Relaxed crystal structures

La3Pd4In7 (C2/m), relaxed in r2SCAN+rVV10:
{"group": "C2/m", "cell": {"a": 16.691, "b": 4.584, "c": 10.032, "beta": 123.35}, "sites": [["La", "2a", 0, 0, 0], ["La", "4i", 0.3089, 0, 0.3035], ["Pd", "4i", 0.1188, 0, 0.8451], ["Pd", "4i", 0.3376, 0, 0.7204], ["In", "2c", 0, 0, 0.5], ["In", "4i", 0.1589, 0, 0.4267], ["In", "4i", 0.3183, 0, 0.9706], ["In", "4i", 0.496, 0, 0.7135]]}

La3Pt4Al7 (C2/m), relaxed in r2SCAN+rVV10:
{"group": "C2/m", "cell": {"a": 15.911, "b": 4.337, "c": 9.601, "beta": 124.58}, "sites": [["La", "2a", 0, 0, 0], ["La", "4i", 0.3082, 0, 0.304], ["Pt", "4i", 0.1179, 0, 0.8463], ["Pt", "4i", 0.3414, 0, 0.7161], ["Al", "2c", 0, 0, 0.5], ["Al", "4i", 0.1561, 0, 0.4259], ["Al", "4i", 0.3198, 0, 0.9759], ["Al", "4i", 0.4957, 0, 0.7062]]}

La3Ni4Ga7 (C2/m), relaxed in r2SCAN+rVV10:
{"group": "C2/m", "cell": {"a": 15.588, "b": 4.221, "c": 9.124, "beta": 123.69}, "sites": [["La", "2a", 0, 0, 0], ["La", "4i", 0.3086, 0, 0.2934], ["Ni", "4i", 0.1155, 0, 0.8471], ["Ni", "4i", 0.3382, 0, 0.708], ["Ga", "2c", 0, 0, 0.5], ["Ga", "4i", 0.1608, 0, 0.4274], ["Ga", "4i", 0.3315, 0, 0.9748], ["Ga", "4i", 0.4925, 0, 0.711]]}

La3Ni4Al7 (C2/m), relaxed in r2SCAN+rVV10:
{"group": "C2/m", "cell": {"a": 15.356, "b": 4.19, "c": 9.547, "beta": 124.43}, "sites": [["La", "2a", 0, 0, 0], ["La", "4i", 0.3046, 0, 0.3009], ["Ni", "4i", 0.1135, 0, 0.8377], ["Ni", "4i", 0.337, 0, 0.7108], ["Al", "2c", 0, 0, 0.5], ["Al", "4i", 0.1534, 0, 0.4211], ["Al", "4i", 0.3184, 0, 0.9845], ["Al", "4i", 0.4939, 0, 0.7094]]}

Y3Pd4Ga7 (C2/m), no spin, relaxed in r2SCAN+rVV10:
{"group": "C2/m", "cell": {"a": 15.689, "b": 4.252, "c": 9.279, "beta": 125.85}, "sites": [["Y", "2a", 0, 0, 0], ["Y", "4i", 0.3085, 0, 0.3053], ["Pd", "4i", 0.1259, 0, 0.8519], ["Pd", "4i", 0.3396, 0, 0.709], ["Ga", "2c", 0, 0, 0.5], ["Ga", "4i", 0.1472, 0, 0.4227], ["Ga", "4i", 0.3236, 0, 0.9654], ["Ga", "4i", 0.5011, 0, 0.7139]]}

Y3Pt4Ga7 (C2/m), no spin, relaxed in r2SCAN+rVV10:
{"group": "C2/m", "cell": {"a": 15.749, "b": 4.225, "c": 9.336, "beta": 125.85}, "sites": [["Y", "2a", 0, 0, 0], ["Y", "4i", 0.3075, 0, 0.3031], ["Pt", "4i", 0.1232, 0, 0.849], ["Pt", "4i", 0.343, 0, 0.7176], ["Ga", "2c", 0, 0, 0.5], ["Ga", "4i", 0.1534, 0, 0.4269], ["Ga", "4i", 0.3208, 0, 0.9656], ["Ga", "4i", 0.5003, 0, 0.7118]]}

Y3Pd4Al7 (C2/m), no spin, relaxed in r2SCAN+rVV10:
{"group": "C2/m", "cell": {"a": 15.538, "b": 4.261, "c": 9.381, "beta": 125.03}, "sites": [["Y", "2a", 0, 0, 0], ["Y", "4i", 0.3065, 0, 0.305], ["Pd", "4i", 0.1173, 0, 0.8402], ["Pd", "4i", 0.3375, 0, 0.7143], ["Al", "2c", 0, 0, 0.5], ["Al", "4i", 0.1491, 0, 0.419], ["Al", "4i", 0.3193, 0, 0.9753], ["Al", "4i", 0.4959, 0, 0.7049]]}

La3Pt4In7 (C2/m), relaxed in r2SCAN+rVV10:
{"group": "C2/m", "cell": {"a": 16.776, "b": 4.524, "c": 10.154, "beta": 123.96}, "sites": [["La", "2a", 0, 0, 0], ["La", "4i", 0.3073, 0, 0.2985], ["Pt", "4i", 0.1184, 0, 0.8435], ["Pt", "4i", 0.3388, 0, 0.7265], ["In", "2c", 0, 0, 0.5], ["In", "4i", 0.1615, 0, 0.4294], ["In", "4i", 0.3186, 0, 0.9721], ["In", "4i", 0.4945, 0, 0.7111]]}

La3Pd4Al7 (C2/m), relaxed in r2SCAN+rVV10:
{"group": "C2/m", "cell": {"a": 15.784, "b": 4.379, "c": 9.607, "beta": 124.11}, "sites": [["La", "2a", 0, 0, 0], ["La", "4i", 0.3065, 0, 0.3059], ["Pd", "4i", 0.1168, 0, 0.8435], ["Pd", "4i", 0.3401, 0, 0.7128], ["Al", "2c", 0, 0, 0.5], ["Al", "4i", 0.1479, 0, 0.421], ["Al", "4i", 0.3198, 0, 0.9792], ["Al", "4i", 0.4961, 0, 0.7049]]}

La3Pt4Ga7 (C2/m), relaxed in r2SCAN+rVV10:
{"group": "C2/m", "cell": {"a": 15.98, "b": 4.392, "c": 9.361, "beta": 124.11}, "sites": [["La", "2a", 0, 0, 0], ["La", "4i", 0.3097, 0, 0.3039], ["Pt", "4i", 0.1231, 0, 0.8563], ["Pt", "4i", 0.3445, 0, 0.7139], ["Ga", "2c", 0, 0, 0.5], ["Ga", "4i", 0.1575, 0, 0.4295], ["Ga", "4i", 0.3234, 0, 0.9681], ["Ga", "4i", 0.5008, 0, 0.7127]]}

La3Pd4Ga7 (C2/m), relaxed in r2SCAN+rVV10:
{"group": "C2/m", "cell": {"a": 15.808, "b": 4.433, "c": 9.313, "beta": 123.64}, "sites": [["La", "2a", 0, 0, 0], ["La", "4i", 0.3083, 0, 0.3058], ["Pd", "4i", 0.1234, 0, 0.8538], ["Pd", "4i", 0.3425, 0, 0.7101], ["Ga", "2c", 0, 0, 0.5], ["Ga", "4i", 0.1503, 0, 0.4255], ["Ga", "4i", 0.3249, 0, 0.971], ["Ga", "4i", 0.501, 0, 0.7125]]}

La3Pd4Ga7 (C2/m), relaxed in r2SCAN:
{"group": "C2/m", "cell": {"a": 15.887, "b": 4.453, "c": 9.347, "beta": 123.56}, "sites": [["La", "2a", 0, 0, 0], ["La", "4i", 0.3088, 0, 0.306], ["Pd", "4i", 0.1235, 0, 0.8545], ["Pd", "4i", 0.3426, 0, 0.7099], ["Ga", "2c", 0, 0, 0.5], ["Ga", "4i", 0.1509, 0, 0.4256], ["Ga", "4i", 0.325, 0, 0.9707], ["Ga", "4i", 0.501, 0, 0.7132]]}
